Relaxed point defects in AgO (I41/a)

Each is one defect in a periodic cell, named by the atoms that it adds and removes. Nearby atoms may have rearranged, and its site needn't be the most stable one. Unless it was free, the lattice is the bulk crystal's, which may come from another functional.

Pd in place of one Ag atom (Ag63O64Pd, charge +1, atomic moments summing to 1.9 μB), relaxed in r2SCAN:
128
Lattice="6.8299 6.8299 -9.2222 6.8299 6.8299 9.2222 6.8299 -6.8299 -9.2222" pbc="T T T"
Ag 11.966 1.697 -16.134
O 11.894 2.278 -14.186
Ag 13.66 3.415 -13.831
O 11.885 -1.145 -13.473
O 9.665 -0.058 -11.886
O 10.816 3.477 -11.882
Ag 11.951 1.706 -11.526
Ag 15.36 1.708 -11.529
O 13.08 -0.067 -11.17
O 14.237 3.485 -11.173
O 8.477 -1.144 -9.58
O 12.009 4.562 -9.576
O 8.443 5.74 -9.6
O 15.324 5.704 -9.575
Ag 10.235 -3.419 -9.213
Ag 6.831 0 -9.223
Ag 10.245 -0.001 -9.224
Ag 6.832 3.427 -9.219
Ag 10.254 3.402 -9.223
Ag 13.663 3.425 -9.224
Ag 17.1 6.819 -9.207
O 8.48 -4.576 -8.879
O 12.015 1.139 -8.87
O 8.475 2.284 -8.871
O 15.314 2.286 -8.874
O 6.265 -3.481 -7.275
O 7.407 0.057 -7.275
O 6.267 3.359 -7.268
O 13.088 3.36 -7.276
O 7.404 6.889 -7.3
O 14.229 6.889 -7.272
Ag 5.126 -1.714 -6.918
Ag 8.542 -1.711 -6.919
Ag 5.129 1.709 -6.914
Ag 8.538 1.709 -6.919
Ag 11.955 1.708 -6.919
Ag 5.148 5.133 -6.917
Ag 8.536 5.123 -6.931
Ag 11.944 5.119 -6.918
Ag 15.367 5.124 -6.916
Ag 8.535 8.526 -6.916
Ag 11.945 8.529 -6.921
O 9.675 -3.476 -6.564
O 10.823 0.058 -6.563
O 9.67 3.359 -6.562
O 16.513 3.363 -6.567
O 10.806 6.883 -6.568
O 17.653 6.883 -6.566
O 8.601 1.138 -4.967
O 5.066 2.28 -4.963
O 11.893 2.277 -4.97
O 8.589 7.959 -4.966
O 15.423 7.968 -4.965
O 11.892 9.103 -4.97
Ag 3.416 -3.415 -4.613
Ag 3.42 0.001 -4.612
Ag 6.835 0.001 -4.612
Ag 10.253 0.003 -4.613
Ag 13.667 0.009 -4.623
Ag 3.416 3.415 -4.613
Ag 6.832 3.416 -4.608
Ag 10.246 3.415 -4.613
Ag 13.66 3.414 -4.617
Ag 6.825 6.819 -4.602
Ag 10.239 6.827 -4.613
Ag 13.658 6.829 -4.612
Ag 17.072 6.829 -4.612
O 8.599 -2.275 -4.255
O 5.07 -1.139 -4.26
O 11.903 -1.131 -4.259
O 8.599 4.552 -4.255
O 15.426 4.55 -4.262
O 11.891 5.692 -4.258
O 2.841 -0.054 -2.658
O 9.685 -0.054 -2.657
O 3.978 3.466 -2.657
O 10.823 3.47 -2.664
O 9.67 6.771 -2.662
O 10.816 10.304 -2.661
Ag 5.123 -1.707 -2.308
Ag 8.546 -1.7 -2.304
Ag 11.956 -1.697 -2.308
Ag 5.127 1.706 -2.31
Ag 8.549 1.711 -2.307
Ag 11.959 1.707 -2.299
Ag 15.349 1.697 -2.305
Ag 5.114 5.114 -2.3
Ag 8.538 5.121 -2.306
Ag 11.954 5.121 -2.307
Ag 15.364 5.12 -2.311
Ag 11.95 8.54 -2.306
Ag 15.364 8.544 -2.307
O 6.263 -0.06 -1.953
O 14.226 3.47 -1.956
O 13.088 -0.06 -1.927
O 7.404 3.47 -1.949
O 13.085 6.773 -1.949
O 14.226 10.311 -1.95
O 5.178 4.543 -0.35
O 12.017 4.545 -0.355
O 8.477 5.691 -0.356
O 12.012 11.405 -0.345
Ag 3.391 0.012 -0.019
Ag 6.831 0 -0.002
Ag 6.829 3.405 0
Ag 10.239 3.427 -0.002
Ag 13.659 3.401 -0.004
Ag 6.831 6.83 -0.002
Ag 10.248 6.83 -0.001
Ag 10.257 10.248 -0.01
O 5.169 1.125 0.35
O 12.048 1.09 0.375
O 8.483 2.267 0.351
O 12.015 7.973 0.355
O 6.255 3.344 1.949
O 7.412 6.896 1.945
Ag 8.539 1.706 2.305
Ag 5.132 5.121 2.304
Ag 8.542 5.124 2.3
Ag 8.548 8.545 2.298
O 9.676 3.353 2.658
O 10.826 6.889 2.661
O 8.606 7.974 4.249
Ag 3.416 3.414 4.609
Ag 6.831 3.413 4.606
O 8.598 4.551 4.961
Ag 8.525 5.133 6.908
Pd 6.83 6.829 9.22

Pd in place of one Ag atom (Ag63O64Pd, charge -1), relaxed in r2SCAN:
128
Lattice="6.8299 6.8299 -9.2222 6.8299 6.8299 9.2222 6.8299 -6.8299 -9.2222" pbc="T T T"
Ag 11.964 1.703 -16.139
O 11.895 2.281 -14.18
Ag 10.247 0.002 -13.834
O 11.895 -1.141 -13.484
O 9.673 -0.053 -11.881
O 10.813 3.48 -11.881
Ag 8.539 -1.703 -11.53
Ag 11.954 1.71 -11.532
Ag 15.354 1.705 -11.536
Ag 15.371 5.123 -11.524
Ag 18.76 5.106 -11.523
O 13.097 -0.055 -11.177
O 14.225 3.479 -11.171
O 8.479 -1.132 -9.578
O 12.009 4.565 -9.575
O 8.458 5.714 -9.593
O 15.32 5.694 -9.573
Ag 6.843 -3.416 -9.225
Ag 10.275 -3.373 -9.209
Ag 6.831 0.001 -9.223
Ag 10.247 0.007 -9.223
Ag 10.245 3.416 -9.223
Ag 13.651 3.42 -9.223
Ag 17.111 6.797 -9.214
O 8.528 -4.495 -8.867
O 12.016 1.143 -8.87
O 8.475 2.285 -8.868
O 15.283 2.259 -8.868
O 6.269 -3.477 -7.275
O 7.401 0.068 -7.272
O 6.262 3.349 -7.267
O 13.085 3.359 -7.271
O 7.425 6.928 -7.314
O 14.229 6.889 -7.266
Ag 8.534 5.14 -6.957
Ag 5.162 5.151 -6.954
Ag 5.124 -1.715 -6.917
Ag 8.543 -1.694 -6.914
Ag 5.122 1.704 -6.916
Ag 8.536 1.718 -6.916
Ag 11.951 1.71 -6.918
Ag 15.36 1.703 -6.912
Ag 11.947 5.126 -6.921
Ag 15.374 5.121 -6.921
Ag 15.371 8.534 -6.919
O 9.697 -3.444 -6.558
O 10.818 0.062 -6.563
O 16.503 3.348 -6.562
O 9.665 3.371 -6.562
O 10.812 6.891 -6.565
O 17.654 6.888 -6.561
O 8.599 1.145 -4.965
O 5.065 2.276 -4.965
O 11.891 2.272 -4.969
O 8.6 7.967 -4.968
O 15.427 7.973 -4.968
O 11.895 9.104 -4.97
Ag 3.416 -3.415 -4.612
Ag 6.836 -3.418 -4.615
Ag 6.834 -0.001 -4.611
Ag 10.249 0.002 -4.61
Ag 3.416 3.416 -4.612
Ag 6.83 3.426 -4.618
Ag 10.246 3.415 -4.612
Ag 13.661 3.405 -4.606
Ag 6.829 6.826 -4.627
Ag 10.242 6.828 -4.613
Ag 13.658 6.833 -4.612
O 8.596 -2.274 -4.254
O 5.064 -1.142 -4.257
O 11.892 -1.138 -4.255
O 8.601 4.558 -4.255
O 15.426 4.556 -4.259
O 11.893 5.686 -4.259
O 2.839 -0.058 -2.662
O 9.679 -0.061 -2.659
O 3.988 3.482 -2.662
O 10.828 3.459 -2.662
O 9.674 6.768 -2.66
O 10.794 10.274 -2.666
Ag 5.121 -1.703 -2.305
Ag 5.119 1.71 -2.304
Ag 8.546 1.706 -2.303
Ag 11.963 1.691 -2.272
Ag 15.335 1.681 -2.267
Ag 5.13 5.127 -2.311
Ag 8.541 5.12 -2.306
Ag 11.956 5.113 -2.308
Ag 11.948 8.525 -2.31
Ag 15.366 8.547 -2.307
O 6.263 -0.058 -1.959
O 7.407 3.471 -1.953
O 14.231 3.481 -1.955
O 13.09 6.763 -1.952
O 13.066 -0.098 -1.911
O 14.221 10.308 -1.948
O 12.017 4.546 -0.356
O 5.208 4.571 -0.356
O 8.476 5.688 -0.354
O 11.964 11.326 -0.356
Pd 0.001 0 -0.001
Ag 3.381 0.036 -0.012
Ag 6.831 0 -0.001
Ag 6.84 3.411 -0.001
Ag 10.247 3.414 -0.001
Ag 6.831 6.83 -0.001
Ag 10.245 6.824 0
Ag 10.217 10.203 -0.014
Ag 13.648 10.245 0.002
O 5.173 1.137 0.348
O 12.034 1.117 0.37
O 8.482 2.266 0.35
O 12.012 7.963 0.354
O 6.266 3.351 1.948
O 7.395 6.885 1.952
Ag 1.73 1.724 2.3
Ag 5.12 1.707 2.3
Ag 5.138 5.125 2.312
Ag 8.538 5.121 2.308
O 9.679 3.351 2.657
O 10.818 6.885 2.657
O 8.596 7.972 4.261
Ag 3.415 3.415 4.61
Ag 6.825 3.418 4.614
Ag 6.833 6.833 4.625
Ag 10.244 6.829 4.61
O 8.596 4.549 4.956
Ag 8.526 5.128 6.915

Pd in place of one Ag atom (Ag63O64Pd, atomic moments summing to 1 μB), relaxed in r2SCAN:
128
Lattice="6.8299 6.8299 -9.2222 6.8299 6.8299 9.2222 6.8299 -6.8299 -9.2222" pbc="T T T"
Ag 11.971 1.698 -16.136
O 11.895 2.275 -14.182
Ag 10.247 0.003 -13.836
O 11.892 -1.142 -13.482
O 9.678 -0.054 -11.882
O 10.809 3.478 -11.877
Ag 8.538 -1.704 -11.53
Ag 11.953 1.71 -11.527
Ag 15.364 1.708 -11.53
O 13.094 -0.058 -11.176
O 14.229 3.479 -11.175
O 8.482 -1.14 -9.575
O 12.014 4.563 -9.572
O 8.452 5.739 -9.592
O 15.316 5.691 -9.57
Pd 6.83 -6.828 -9.223
Ag 6.835 -3.422 -9.227
Ag 10.245 -3.412 -9.219
Ag 6.832 0.001 -9.223
Ag 10.247 0.003 -9.223
Ag 6.828 3.424 -9.219
Ag 10.249 3.419 -9.222
Ag 13.66 3.415 -9.223
Ag 17.093 6.817 -9.212
O 8.488 -4.559 -8.883
O 12.013 1.142 -8.871
O 8.478 2.28 -8.874
O 15.31 2.275 -8.872
O 6.271 -3.477 -7.273
O 7.4 0.06 -7.269
O 6.276 3.35 -7.263
O 13.094 3.358 -7.27
O 7.412 6.899 -7.299
O 14.227 6.89 -7.267
Ag 5.128 -1.71 -6.916
Ag 8.54 -1.706 -6.918
Ag 5.126 1.706 -6.916
Ag 8.54 1.709 -6.919
Ag 11.955 1.708 -6.917
Ag 5.164 5.135 -6.917
Ag 8.541 5.125 -6.943
Ag 11.952 5.123 -6.918
Ag 15.37 5.123 -6.917
O 9.686 -3.466 -6.567
O 10.814 0.06 -6.563
O 9.678 3.36 -6.567
O 16.513 3.357 -6.568
O 10.811 6.888 -6.569
O 17.653 6.883 -6.567
O 8.6 1.143 -4.963
O 5.069 2.275 -4.961
O 11.896 2.274 -4.964
O 8.596 7.968 -4.967
O 15.427 7.972 -4.965
O 11.898 9.104 -4.966
Ag 3.416 -3.414 -4.611
Ag 6.83 -3.415 -4.612
Ag 3.416 -0.001 -4.61
Ag 6.833 0.001 -4.612
Ag 10.25 0.001 -4.609
Ag 13.663 0.007 -4.609
Ag 3.417 3.416 -4.612
Ag 6.833 3.417 -4.61
Ag 10.246 3.418 -4.614
Ag 13.661 3.416 -4.614
Ag 6.83 6.824 -4.614
Ag 10.244 6.831 -4.614
Ag 13.661 6.832 -4.612
O 8.595 -2.272 -4.259
O 5.067 -1.14 -4.259
O 11.896 -1.137 -4.255
O 8.597 4.559 -4.26
O 15.425 4.558 -4.262
O 11.894 5.689 -4.261
O 2.843 -0.052 -2.655
O 9.682 -0.056 -2.655
O 3.98 3.475 -2.656
O 10.817 3.472 -2.66
O 9.681 6.772 -2.661
O 10.807 10.298 -2.656
Ag 5.124 -1.706 -2.305
Ag 8.543 -1.704 -2.304
Ag 11.948 -1.704 -2.3
Ag 5.125 1.71 -2.307
Ag 8.543 1.711 -2.306
Ag 11.959 1.708 -2.294
Ag 15.338 1.699 -2.302
Ag 5.125 5.123 -2.306
Ag 8.539 5.125 -2.307
Ag 11.954 5.123 -2.306
Ag 11.954 8.539 -2.306
Ag 15.365 8.544 -2.308
O 6.267 -0.057 -1.957
O 7.399 3.474 -1.954
O 14.219 3.481 -1.96
O 13.094 6.772 -1.955
O 13.079 -0.066 -1.926
O 14.221 10.311 -1.95
O 5.184 4.558 -0.351
O 12.015 4.551 -0.351
O 8.481 5.69 -0.353
O 12.004 11.392 -0.339
Ag 3.398 0.021 -0.014
Ag 6.831 0.001 -0.001
Ag 6.834 3.418 -0.001
Ag 10.244 3.414 -0.003
Ag 6.832 6.831 -0.001
Ag 10.247 6.83 -0.001
Ag 10.248 10.246 -0.002
O 5.177 1.142 0.346
O 8.48 2.269 0.348
O 12.039 1.098 0.368
O 12.011 7.972 0.351
O 6.265 3.353 1.951
O 7.4 6.89 1.952
Ag 1.715 1.706 2.3
Ag 5.12 1.706 2.302
Ag 8.539 1.709 2.303
Ag 5.13 5.125 2.306
Ag 8.54 5.123 2.303
Ag 8.539 8.54 2.305
O 9.684 3.355 2.653
O 10.814 6.887 2.658
O 8.601 7.974 4.259
Ag 3.417 3.416 4.611
Ag 6.832 3.417 4.61
O 8.596 4.556 4.959
Ag 8.521 5.135 6.912

One Ag vacancy (Ag47O48), relaxed in r2SCAN:
95
Lattice="-6.8299 0 9.2222 -6.8299 0 -9.2222 17.0748 -10.2449 -13.8332" pbc="T T T"
O 10.813 -10.197 -21.093
Ag 8.535 -8.562 -16.203
Ag 5.112 -8.544 -16.155
O 3.986 -6.773 -15.779
O 1.768 -5.695 -14.187
Ag 10.236 -10.241 -13.848
Ag 6.814 -6.87 -13.831
Ag 3.411 -6.842 -13.826
O 8.596 -9.101 -13.479
O 5.039 -7.995 -13.457
O 10.82 -10.185 -11.902
O 2.839 -6.896 -11.876
Ag 1.72 -8.555 -11.502
Ag 5.111 -8.547 -11.484
Ag 8.544 -8.531 -11.529
Ag 11.957 -8.538 -11.543
Ag 1.707 -5.122 -11.528
Ag 5.123 -5.128 -11.516
O 7.41 -10.176 -11.171
O 14.255 -10.202 -11.156
O -0.571 -6.884 -11.184
O 6.261 -6.895 -11.171
O 0.576 -3.349 -11.18
O 12.018 -9.102 -9.591
O 1.635 -7.957 -9.571
O 8.495 -7.956 -9.581
O -1.624 -2.25 -9.598
O -5.181 -1.144 -9.576
O 5.259 -9.028 -9.541
Ag 6.826 -10.227 -9.225
Ag 3.439 -6.878 -9.235
Ag -0.006 -6.823 -9.234
Ag 6.842 -6.827 -9.221
Ag 10.251 -6.81 -9.232
Ag -3.399 -3.375 -9.224
Ag 0.004 -3.403 -9.229
Ag -6.821 -0.003 -9.207
O -1.643 -5.679 -8.871
O 5.187 -5.699 -8.867
O 1.646 -4.55 -8.869
O 0.562 -6.782 -7.287
O 7.416 -6.756 -7.273
O -0.571 -3.472 -7.277
Ag 5 -8.552 -7.05
Ag 8.526 -8.539 -6.905
Ag -5.108 -5.111 -6.911
Ag -1.707 -5.122 -6.917
Ag 1.693 -5.133 -6.922
Ag 5.122 -5.122 -6.917
Ag -5.12 -1.683 -6.852
Ag -1.697 -1.701 -6.9
O 3.95 -6.752 -6.582
O 2.829 -3.489 -6.561
O -3.977 -3.462 -6.546
O 1.742 -5.712 -4.973
O -1.772 -4.566 -4.962
O 5.058 -4.546 -4.966
Ag 3.405 -6.834 -4.627
Ag 6.826 -6.84 -4.637
Ag -6.854 -3.367 -4.599
Ag -3.409 -3.421 -4.6
Ag -0.006 -3.435 -4.602
Ag 3.403 -3.418 -4.612
O 5.058 -7.971 -4.276
O -5.05 -2.288 -4.262
O 1.749 -2.289 -4.252
O -8.674 -1.217 -4.292
O 8.608 -9.124 -4.227
O -1.773 -1.143 -4.242
O 2.854 -6.888 -2.67
O 3.984 -3.35 -2.662
O -10.825 -0.069 -2.662
O -4.01 -0.043 -2.677
O -2.843 -3.361 -2.649
Ag 1.707 -5.122 -2.306
Ag 5.121 -5.117 -2.317
Ag -8.526 -1.698 -2.349
Ag -5.135 -1.69 -2.332
Ag -1.713 -1.707 -2.29
Ag 1.701 -1.714 -2.304
O -7.398 -0.048 -1.963
O 0.561 -3.357 -1.941
O -5.193 -1.12 -0.384
O -1.643 -2.274 -0.335
Ag -3.411 -3.405 0.025
Ag 0.01 -3.411 0.015
Ag -10.245 0 0
Ag -3.415 0 0
O 1.673 -4.533 0.362
O -0.535 -3.493 1.97
Ag -5.111 -1.706 2.294
Ag -1.585 -1.693 2.438
Ag -6.83 0 4.611
Ag -3.411 -0.018 4.614
O -7.405 -0.06 7.29

One interstitial H atom (Ag32HO32, charge -1), relaxed in r2SCAN:
65
Lattice="-6.8299 6.8299 0 6.8299 6.8299 0 0 6.8299 -9.2222" pbc="T T T"
Ag -3.386 10.423 -9
O 1.651 9.108 -8.919
O 5.209 14.8 -8.913
O -1.606 14.879 -8.922
O 1.706 16.01 -8.86
O -0.532 10.2 -7.259
O 0.532 13.738 -7.276
O -0.558 17.058 -7.271
O 0.538 6.939 -7.249
Ag -1.717 8.558 -6.953
Ag 1.727 8.581 -6.958
Ag 1.718 12.002 -6.981
Ag -5.179 11.993 -6.861
Ag -1.663 11.99 -6.933
Ag 5.119 11.981 -6.921
Ag -1.7 15.389 -6.949
Ag 1.689 15.397 -6.921
O 2.894 10.263 -6.657
O -4.002 10.227 -6.571
O -2.838 13.726 -6.603
O 3.931 13.752 -6.635
O 1.765 8.004 -5.002
O -1.799 9.137 -4.992
O 5.001 9.097 -4.984
O 1.734 14.827 -4.974
Ag -0.011 6.864 -4.674
Ag 3.34 10.246 -4.678
Ag 3.417 13.696 -4.669
Ag 6.744 10.224 -4.558
Ag -3.467 10.263 -4.618
Ag -0.047 10.295 -4.645
Ag -3.426 13.647 -4.647
Ag -0.002 13.641 -4.648
O -1.773 5.714 -4.379
O -5.147 11.38 -4.274
O 1.711 11.449 -4.328
O -1.762 12.496 -4.283
O 2.806 6.745 -2.707
O -3.916 6.824 -2.697
O 3.594 9.733 -2.683
O -2.94 10.326 -2.649
Ag 5.234 8.389 -2.384
Ag 1.558 8.483 -2.361
Ag 1.673 5.108 -2.319
Ag -1.633 5.231 -2.341
Ag -5.095 8.572 -2.322
Ag -1.653 8.657 -2.343
Ag -1.71 11.943 -2.318
Ag 1.705 12.024 -2.346
O 0.498 3.464 -1.966
O -0.268 7.084 -2.039
O 0.585 10.359 -1.956
H 3.507 10.44 -2.014
O -0.422 13.508 -1.979
O -5.096 5.713 -0.352
O 1.671 5.694 -0.363
O -1.659 11.409 -0.352
O -1.621 4.622 -0.328
Ag 3.448 6.835 -0.053
Ag -3.339 6.879 -0.081
Ag -0.011 3.431 0.001
Ag 3.409 3.434 -0.022
Ag -6.776 6.825 -0.001
Ag 0.058 6.915 -0.039
Ag 0.025 10.294 -0.001

One interstitial H atom (Ag32HO32, atomic moments summing to 1 μB), relaxed in r2SCAN:
65
Lattice="-6.8299 6.8299 0 6.8299 6.8299 0 0 6.8299 -9.2222" pbc="T T T"
Ag -3.391 10.439 -8.995
O 1.642 9.11 -8.915
O 5.221 14.79 -8.913
O -1.61 14.874 -8.918
O 1.7 16.016 -8.853
O 0.558 6.938 -7.262
O -0.546 10.201 -7.27
O 0.529 13.734 -7.271
O -0.559 17.056 -7.277
Ag -1.719 8.559 -6.956
Ag 1.725 8.583 -6.959
Ag 1.709 11.997 -6.982
Ag -5.174 11.993 -6.868
Ag -1.674 11.994 -6.937
Ag 5.117 11.982 -6.922
Ag -1.704 15.395 -6.95
Ag 1.68 15.392 -6.916
O 2.883 10.264 -6.653
O -4.024 10.223 -6.563
O -2.848 13.736 -6.6
O 3.934 13.755 -6.631
O 1.766 8.009 -5.004
O -1.811 9.143 -4.996
O 5.007 9.11 -4.992
O 1.724 14.813 -4.974
Ag -0.01 6.867 -4.686
Ag 3.343 10.244 -4.675
Ag -0.061 10.299 -4.656
Ag -0.02 13.639 -4.657
Ag 3.407 13.694 -4.67
Ag 6.743 10.244 -4.564
Ag -3.477 10.265 -4.618
Ag -3.434 13.661 -4.648
O -1.774 5.738 -4.368
O -5.147 11.395 -4.27
O 1.706 11.427 -4.315
O -1.784 12.501 -4.29
O -3.945 6.793 -2.699
O 2.833 6.752 -2.692
O 3.596 9.71 -2.677
O -2.952 10.329 -2.65
Ag 5.233 8.363 -2.389
Ag 1.675 5.122 -2.316
Ag -1.62 5.285 -2.327
Ag 1.613 8.486 -2.334
Ag -5.116 8.556 -2.325
Ag -1.682 8.656 -2.343
Ag -1.714 11.931 -2.322
Ag 1.704 11.99 -2.345
O 0.516 3.477 -1.967
O -0.21 7.165 -2.047
O 0.56 10.333 -1.969
H 3.593 10.43 -2.014
O -0.426 13.486 -1.984
O -5.091 5.69 -0.364
O 1.681 5.707 -0.362
O -1.656 11.389 -0.355
O -1.618 4.631 -0.327
Ag -3.34 6.872 -0.081
Ag -0.012 3.438 -0.005
Ag 3.408 3.424 -0.017
Ag -6.769 6.812 -0.009
Ag 3.463 6.82 -0.031
Ag 0.069 6.927 -0.037
Ag 0.022 10.283 -0.004

One interstitial H atom (Ag64HO64, charge +1), relaxed in r2SCAN:
129
Lattice="6.8299 6.8299 -9.2222 6.8299 6.8299 9.2222 6.8299 -6.8299 -9.2222" pbc="T T T"
O 11.901 2.276 -14.207
Ag 10.264 0.002 -13.831
Ag 13.683 0.129 -13.603
O 11.936 -1.102 -13.466
O 9.686 -0.058 -11.882
O 10.816 3.477 -11.895
Ag 8.549 -1.702 -11.523
Ag 11.94 1.711 -11.507
Ag 15.366 5.114 -11.523
O 14.238 3.46 -11.171
O 13.083 -0.058 -11.146
O 8.478 -1.135 -9.572
O 12.006 4.522 -9.59
O 15.299 5.673 -9.573
O 8.489 5.766 -9.627
Ag 10.28 3.293 -9.316
Ag 6.845 -3.411 -9.214
Ag 10.252 -0.009 -9.209
Ag 6.841 3.416 -9.219
Ag 13.664 3.405 -9.22
Ag 17.084 3.426 -9.226
Ag 13.662 6.826 -9.225
O 8.479 2.256 -8.861
O 15.319 2.279 -8.866
O 8.499 -4.543 -8.837
O 12.022 1.126 -8.845
Ag 8.994 5.031 -7.362
O 6.265 -3.481 -7.268
O 7.36 0.057 -7.269
O 6.242 3.368 -7.277
O 13.101 3.354 -7.267
O 7.574 6.817 -7.334
O 14.224 6.887 -7.275
Ag 8.575 -5.068 -6.872
Ag 8.536 -1.679 -6.908
Ag 8.537 1.672 -6.909
Ag 11.969 1.703 -6.898
Ag 11.991 5.14 -6.921
Ag 15.352 5.118 -6.908
Ag 18.646 5.053 -6.941
Ag 15.37 8.527 -6.917
O 9.697 -3.428 -6.55
O 16.504 3.359 -6.555
H 6.908 6.629 -6.635
O 10.813 6.891 -6.557
O 17.647 6.89 -6.568
O 10.829 0.055 -6.55
O 9.757 3.233 -6.54
O 8.596 1.112 -4.959
O 5.074 2.287 -4.977
O 15.433 7.952 -4.967
O 11.895 9.105 -4.96
O 11.908 2.277 -4.938
O 8.619 8.017 -4.921
Ag 6.826 -3.397 -4.607
Ag 6.826 -0.008 -4.604
Ag 10.249 -0.012 -4.603
Ag 3.426 3.419 -4.608
Ag 6.849 3.421 -4.643
Ag 10.248 3.404 -4.592
Ag 13.667 3.433 -4.605
Ag 10.249 6.828 -4.601
Ag 13.665 6.82 -4.611
Ag 13.667 10.23 -4.615
O 5.061 -1.14 -4.263
O 11.904 -1.148 -4.262
O 8.604 4.548 -4.26
O 11.892 5.689 -4.256
O 8.606 -2.276 -4.248
O 15.441 4.557 -4.249
O 2.838 -0.056 -2.684
O 9.674 -0.07 -2.652
O 4.006 3.477 -2.664
O 9.678 6.758 -2.653
O 10.8 3.5 -2.641
O 10.828 10.301 -2.644
Ag 5.127 -1.713 -2.312
Ag 5.152 1.711 -2.333
Ag 8.535 1.7 -2.312
Ag 11.933 1.725 -2.333
Ag 15.38 1.73 -2.332
Ag 5.135 5.121 -2.303
Ag 8.546 5.106 -2.307
Ag 11.959 5.128 -2.301
Ag 8.575 8.536 -2.269
Ag 11.97 8.536 -2.306
Ag 15.363 8.53 -2.317
O 6.26 -0.066 -1.951
O 13.082 -0.033 -1.988
O 7.404 3.468 -1.95
O 13.103 6.77 -1.958
O 14.242 3.481 -1.943
O 14.253 10.306 -1.949
O 12.021 4.548 -0.351
O 5.189 4.554 -0.355
O 8.484 5.679 -0.356
O 12.031 11.396 -0.356
Ag 13.642 0.02 -0.058
Ag 3.453 0.097 -0.147
Ag 10.223 0.001 -0.009
Ag 3.422 3.421 -0.021
Ag 6.837 3.412 0.002
Ag 10.249 3.411 -0.002
Ag 6.84 6.82 0.02
Ag 10.249 6.82 -0.001
Ag 13.655 6.832 -0.004
O 11.99 1.144 0.329
O 12.007 7.973 0.346
O 5.211 1.168 0.353
O 8.484 2.268 0.352
O 6.265 3.356 1.957
O 7.418 6.877 1.965
Ag 5.127 1.709 2.308
Ag 11.927 1.724 2.283
Ag 5.123 5.116 2.31
Ag 8.554 5.109 2.304
Ag 11.955 5.123 2.299
Ag 8.543 8.537 2.305
Ag 11.955 8.54 2.298
O 10.823 6.894 2.649
O 9.688 3.339 2.65
O 8.599 7.972 4.255
Ag 3.431 3.43 4.627
Ag 10.251 3.405 4.598
Ag 6.83 6.829 4.605
Ag 10.25 6.834 4.596
O 8.601 4.543 4.95
Ag 5.131 5.122 6.912
Ag 8.546 5.121 6.893
